Relaxed surfaces of Cu3Ga (Pm-3m)

Miller indices refer to the conventional cell with roughly a = 3.7 Å. A slab's termination, or an adsorbate's site, needn't be the most stable one. Unless it was free, the lattice is the bulk crystal's, which may come from another functional.

A (111) slab (21 Cu and 7 Ga atoms), relaxed in r2SCAN:
28
Lattice="5.1589 0 0 2.5795 4.4677 0 0 0 26.7767" pbc="T T F"
Ga 5.159 2.978 6.911
Cu 1.279 0.738 7.118
Cu 3.88 0.738 7.118
Cu 2.579 2.991 7.118
Ga 2.579 1.489 9.163
Cu 5.159 1.498 9.198
Cu 3.877 3.719 9.198
Cu 6.441 3.719 9.198
Ga 0 0 11.291
Cu 2.579 0.002 11.286
Cu 1.292 2.233 11.286
Cu 3.867 2.233 11.286
Cu 1.29 0.745 13.388
Cu 3.869 0.745 13.388
Cu 2.579 2.978 13.388
Ga 5.159 2.978 13.388
Ga 2.579 1.489 15.485
Cu 5.159 1.487 15.49
Cu 3.867 3.724 15.49
Cu 6.451 3.724 15.49
Ga 0 0 17.613
Cu 3.877 2.238 17.579
Cu 6.441 2.238 17.579
Cu 5.159 4.459 17.579
Cu 1.301 0.751 19.659
Cu 3.858 0.751 19.659
Cu 2.579 2.966 19.659
Ga 5.159 2.978 19.866

A (221) slab (54 Cu and 18 Ga atoms), relaxed in r2SCAN:
72
Lattice="5.1589 0 0 0 15.4767 0 0 0 25.0837" pbc="T T F"
Cu 1.286 1.064 7.276
Cu 3.873 1.064 7.276
Ga 2.579 14.413 7.441
Ga 0 6.809 7.7
Cu 0 14.503 7.74
Cu 2.579 6.848 7.786
Cu 1.278 4.748 8.316
Cu 3.881 4.748 8.316
Cu 1.309 12.438 8.335
Cu 3.85 12.438 8.335
Ga 2.579 2.643 8.687
Ga 0 10.325 8.682
Cu 0 2.604 8.814
Cu 2.579 10.333 8.87
Cu 1.267 8.235 9.407
Cu 3.892 8.235 9.407
Cu 1.296 0.425 9.602
Cu 3.862 0.425 9.602
Ga 2.579 6.056 10.119
Ga 0 13.742 10.126
Cu 2.579 13.768 10.13
Cu 0 6.044 10.184
Cu 1.294 3.868 10.689
Cu 3.865 3.868 10.689
Cu 1.289 11.592 10.728
Cu 3.87 11.592 10.728
Ga 0 1.748 11.337
Cu 2.579 1.762 11.312
Cu 0 9.45 11.289
Ga 2.579 9.434 11.285
Cu 1.295 7.319 11.931
Cu 3.864 7.319 11.931
Cu 1.292 15.063 11.972
Cu 3.867 15.063 11.972
Ga 0 5.159 12.542
Cu 2.579 5.159 12.542
Cu 0 12.897 12.542
Ga 2.579 12.897 12.542
Cu 1.292 10.732 13.111
Cu 3.867 10.732 13.111
Cu 1.295 2.999 13.153
Cu 3.864 2.999 13.153
Ga 0 8.57 13.747
Cu 0 0.868 13.795
Ga 2.579 0.884 13.799
Cu 2.579 8.555 13.772
Cu 1.294 6.449 14.395
Cu 3.865 6.449 14.395
Cu 1.289 14.202 14.355
Cu 3.87 14.202 14.355
Cu 0 4.274 14.899
Ga 2.579 4.262 14.965
Cu 2.579 12.027 14.954
Ga 0 12.053 14.958
Cu 1.296 9.893 15.481
Cu 3.862 9.893 15.481
Cu 1.267 2.082 15.677
Cu 3.892 2.082 15.677
Cu 2.579 15.462 16.214
Cu 0 7.714 16.27
Ga 2.579 7.674 16.397
Ga 0 15.47 16.402
Cu 1.309 13.357 16.749
Cu 3.85 13.357 16.749
Cu 1.278 5.57 16.767
Cu 3.881 5.57 16.767
Cu 2.579 3.47 17.298
Cu 0 11.292 17.343
Ga 0 3.509 17.384
Ga 2.579 11.381 17.642
Cu 1.286 9.254 17.807
Cu 3.873 9.254 17.807

A (211) slab (42 Cu and 14 Ga atoms), relaxed in r2SCAN:
56
Lattice="5.1589 0 0 0 12.6367 0 0 0 24.5647" pbc="T T F"
Ga 2.579 10.882 7.164
Cu 0 10.809 7.307
Cu 1.265 0.208 7.897
Cu 3.894 0.208 7.897
Cu 1.286 6.441 8
Cu 3.873 6.441 8
Ga 0 8.497 8.327
Ga 0 2.297 8.358
Cu 2.579 8.557 8.46
Cu 2.579 2.215 8.583
Cu 1.289 4.248 9.237
Cu 3.87 4.248 9.237
Cu 1.288 10.517 9.386
Cu 3.871 10.517 9.386
Ga 2.579 0.019 10.039
Cu 0 0 10.098
Cu 0 6.305 10.123
Ga 2.579 6.319 10.057
Cu 1.28 2.118 10.765
Cu 3.879 2.118 10.765
Cu 1.281 8.414 10.769
Cu 3.878 8.414 10.769
Ga 0 4.194 11.513
Cu 2.579 4.212 11.516
Ga 0 10.514 11.581
Cu 2.579 10.526 11.575
Cu 1.29 0 12.282
Cu 3.869 0 12.282
Cu 1.29 6.318 12.282
Cu 3.869 6.318 12.282
Cu 0 2.111 12.99
Ga 2.579 2.122 12.984
Cu 0 8.425 13.048
Ga 2.579 8.443 13.052
Cu 1.298 4.222 13.796
Cu 3.861 4.222 13.796
Cu 1.299 10.518 13.8
Cu 3.86 10.518 13.8
Cu 2.579 6.331 14.442
Cu 2.579 0 14.467
Ga 0 6.317 14.508
Ga 0 12.618 14.526
Cu 1.291 2.12 15.179
Cu 3.868 2.12 15.179
Cu 1.291 8.388 15.328
Cu 3.868 8.388 15.328
Cu 0 10.421 15.982
Cu 0 4.08 16.104
Ga 2.579 4.14 16.238
Ga 2.579 10.339 16.207
Cu 1.293 6.196 16.565
Cu 3.865 6.196 16.565
Cu 1.315 12.428 16.667
Cu 3.844 12.428 16.667
Cu 2.579 1.828 17.258
Ga 0 1.755 17.401

A (110) slab (36 Cu and 12 Ga atoms), relaxed in r2SCAN:
48
Lattice="5.1589 0 0 0 7.2958 0 0 0 29.6167" pbc="T T F"
Cu 1.292 5.472 7.33
Cu 3.867 5.472 7.33
Ga 0 0.116 8.183
Ga 0 3.532 8.183
Cu 2.579 0.016 8.372
Cu 2.579 3.632 8.372
Cu 1.27 1.824 9.552
Cu 3.889 1.824 9.552
Cu 1.285 5.472 9.76
Cu 3.873 5.472 9.76
Cu 0 0.029 10.912
Ga 2.579 0.058 10.914
Cu 0 3.619 10.912
Ga 2.579 3.59 10.914
Cu 1.287 1.824 12.235
Cu 3.872 1.824 12.235
Cu 1.292 5.472 12.244
Cu 3.867 5.472 12.244
Ga 0 0.001 13.507
Cu 2.579 0.001 13.517
Ga 0 3.647 13.507
Cu 2.579 3.647 13.517
Cu 1.289 1.824 14.813
Cu 3.87 1.824 14.813
Cu 1.29 5.472 14.804
Cu 3.869 5.472 14.804
Ga 2.579 -0.001 16.11
Cu 0 3.649 16.1
Ga 2.579 3.648 16.11
Cu 0 7.295 16.1
Cu 1.288 1.824 17.373
Cu 3.871 1.824 17.373
Cu 1.293 5.472 17.381
Cu 3.866 5.472 17.381
Ga 0 3.705 18.702
Cu 2.579 3.677 18.705
Ga 0 7.238 18.702
Cu 2.579 7.267 18.705
Cu 1.294 1.824 19.857
Cu 3.865 1.824 19.857
Cu 1.31 5.472 20.065
Cu 3.849 5.472 20.065
Cu 0 3.664 21.245
Cu 0 7.28 21.245
Ga 2.579 3.764 21.434
Ga 2.579 7.18 21.434
Cu 1.287 1.824 22.287
Cu 3.872 1.824 22.287
